Relaxed structures from a DFT study of interstitial H in BN (F-43m)

They can include metastable forms, forms that only their symmetry keeps from distorting, and reference structures, such as a clean host or a free molecule. Many lattices were held, and may come from another functional. Learned potentials proposed many of the starting structures, and made any amorphous part.

A supercell with the defect (108 B, 1 H and 108 N atoms, charge -1), relaxed in r2SCAN:
217
Lattice="0 10.8294 0 -10.8294 0 0 0 0 10.8294" pbc="T T T"
B -7.219 0.002 0.001
B -3.61 0.002 -0.001
B -0.002 0.001 -0.001
B -9.026 1.803 0.002
B -1.806 1.805 -0.001
B -0.002 3.608 0.003
B -9.024 5.412 0
B -1.807 5.414 0
B -7.217 7.22 0
B -3.608 7.222 0.002
B -5.413 9.027 0.003
B -1.806 9.027 -0.001
N -9.93 0.901 0.905
N -6.316 0.903 0.904
N -2.707 0.902 0.903
N -8.124 2.697 0.912
N -4.512 2.707 0.901
N -0.906 2.704 0.904
N -9.942 4.507 0.917
N -6.317 4.513 0.901
N -2.708 4.511 0.904
N -4.502 6.319 0.912
N -0.909 6.317 0.908
N -9.927 8.123 0.903
N -6.312 8.137 0.918
N -2.706 8.125 0.905
N -8.122 9.934 0.908
N -4.509 9.93 0.904
N -0.903 9.928 0.903
N -8.122 6.318 0.953
B -9.024 0.001 1.807
B -5.414 0.001 1.805
B -1.805 0 1.804
B -7.221 1.804 1.807
B -3.611 1.806 1.803
B -0.001 1.805 1.805
B -9.027 3.608 1.807
B -5.417 3.612 1.801
B -1.806 3.61 1.805
B -7.22 5.416 1.815
B -3.608 5.416 1.807
B -0.004 5.412 1.809
B -9.023 7.218 1.816
B -5.413 7.223 1.807
B -1.806 7.219 1.807
B -10.828 9.023 1.803
B -7.217 9.029 1.809
B -3.609 9.025 1.805
N -8.122 0.902 2.711
N -4.511 0.902 2.707
N -0.903 0.902 2.708
N -9.929 2.704 2.711
N -6.316 2.706 2.708
N -2.707 2.706 2.707
N -8.123 4.507 2.713
N -4.511 4.511 2.708
N -0.906 4.511 2.711
N -9.933 6.317 2.714
N -6.312 6.318 2.713
N -2.707 6.317 2.711
N -8.123 8.128 2.714
N -4.509 8.124 2.711
N -0.904 8.123 2.708
N -9.928 9.928 2.708
N -6.316 9.931 2.711
N -2.707 9.928 2.708
B -7.219 0.001 3.611
B -3.609 0 3.609
B 0 0 3.61
B -9.024 1.805 3.611
B -5.414 1.805 3.609
B -1.804 1.805 3.609
B -7.219 3.608 3.611
B -3.609 3.609 3.609
B 0 3.61 3.611
B -9.025 5.414 3.611
B -5.413 5.414 3.611
B -1.806 5.414 3.611
B -7.219 7.221 3.611
B -3.61 7.219 3.611
B -0.002 7.219 3.611
B -9.024 9.027 3.611
B -5.414 9.025 3.611
B -1.805 9.024 3.61
N -9.928 0.902 4.512
N -6.316 0.9 4.509
N -2.706 0.901 4.511
N -8.121 2.704 4.512
N -4.509 2.704 4.508
N -0.902 2.706 4.512
N -9.928 4.511 4.513
N -6.315 4.51 4.511
N -2.705 4.51 4.509
N -8.123 6.318 4.511
N -4.509 6.316 4.512
N -0.906 6.317 4.511
N -9.93 8.125 4.511
N -6.316 8.123 4.513
N -2.708 8.122 4.512
N -8.122 9.931 4.511
N -4.511 9.926 4.512
N -0.903 9.928 4.511
B -9.024 0.002 5.414
B -5.414 -0.001 5.414
B -1.805 0 5.414
B -10.828 1.806 5.415
B -7.215 1.804 5.414
B -3.608 1.804 5.413
B -9.019 3.61 5.417
B -5.411 3.607 5.415
B -1.804 3.609 5.414
B -7.218 5.413 5.418
B -3.609 5.41 5.414
B -0.002 5.416 5.413
B -9.026 7.222 5.413
B -5.415 7.214 5.417
B -1.806 7.219 5.414
B -7.221 9.027 5.413
B -3.611 9.023 5.415
B -0.001 9.025 5.414
N -8.121 0.902 6.314
N -4.509 0.898 6.314
N -0.902 0.902 6.316
N -9.926 2.707 6.317
N -6.313 2.695 6.305
N -2.703 2.704 6.314
N -8.12 4.509 6.311
N -4.5 4.508 6.305
N -0.903 4.511 6.316
N -9.937 6.319 6.307
N -6.314 6.315 6.311
N -2.707 6.316 6.314
N -8.124 8.132 6.307
N -4.512 8.121 6.317
N -0.906 8.124 6.314
N -9.929 9.93 6.314
N -6.316 9.927 6.316
N -2.707 9.926 6.316
B -7.219 0.002 7.218
B -3.609 -0.001 7.218
B 0 0.001 7.219
B -9.019 1.808 7.22
B -5.411 1.805 7.216
B -1.804 1.805 7.218
B -10.826 3.612 7.221
B -7.195 3.624 7.233
B -3.61 3.607 7.216
B -9.02 5.418 7.204
B -5.428 5.39 7.233
B -1.807 5.415 7.218
B -7.223 7.215 7.205
B -3.612 7.214 7.22
B -0.003 7.223 7.218
B -9.027 9.027 7.218
B -5.417 9.021 7.222
B -1.806 9.025 7.219
N -8.152 6.347 8.045
N -9.928 0.903 8.121
N -6.315 0.901 8.12
N -2.705 0.9 8.12
N -8.12 2.701 8.119
N -4.5 2.695 8.118
N -0.903 2.706 8.121
N -9.926 4.513 8.122
N -6.28 4.474 8.084
N -2.706 4.51 8.12
N -4.506 6.315 8.119
N -0.909 6.318 8.117
N -9.942 8.137 8.117
N -6.318 8.121 8.122
N -2.708 8.123 8.121
N -8.123 9.933 8.117
N -4.511 9.927 8.121
N -0.906 9.931 8.121
B -9.025 0.002 9.023
B -5.413 0.002 9.024
B -1.806 0.001 9.023
B -7.218 1.808 9.023
B -3.609 1.804 9.02
B -0.002 1.804 9.026
B -9.02 3.595 9.027
B -5.428 3.624 9
B -1.807 3.608 9.024
B -3.613 5.413 9.023
B -0.01 5.416 9.025
B -9.024 7.22 9.022
B -5.4 7.215 9.027
B -1.807 7.221 9.023
B -7.22 9.035 9.025
B -3.608 9.027 9.026
B -0.004 9.029 9.022
B -7.424 5.62 9.229
N -8.123 0.901 9.928
N -4.509 0.902 9.926
N -0.906 0.902 9.927
N -9.937 2.697 9.928
N -6.314 2.701 9.925
N -2.707 2.704 9.926
N -4.506 4.509 9.925
N -0.909 4.507 9.927
N -9.978 6.318 9.927
H -8.107 6.303 9.912
N -2.706 6.318 9.928
N -4.502 8.132 9.928
N -0.909 8.128 9.927
N -8.123 8.173 9.927
N -9.933 9.934 9.927
N -6.312 9.933 9.927
N -2.707 9.93 9.927
N -8.152 4.436 9.956
N -6.24 6.347 9.957
B -5.415 1.808 10.824
B -7.222 3.595 10.825
B -3.612 3.61 10.824
B -5.4 5.418 10.825
B -0.011 7.218 10.828
B -9.023 9.036 10.828
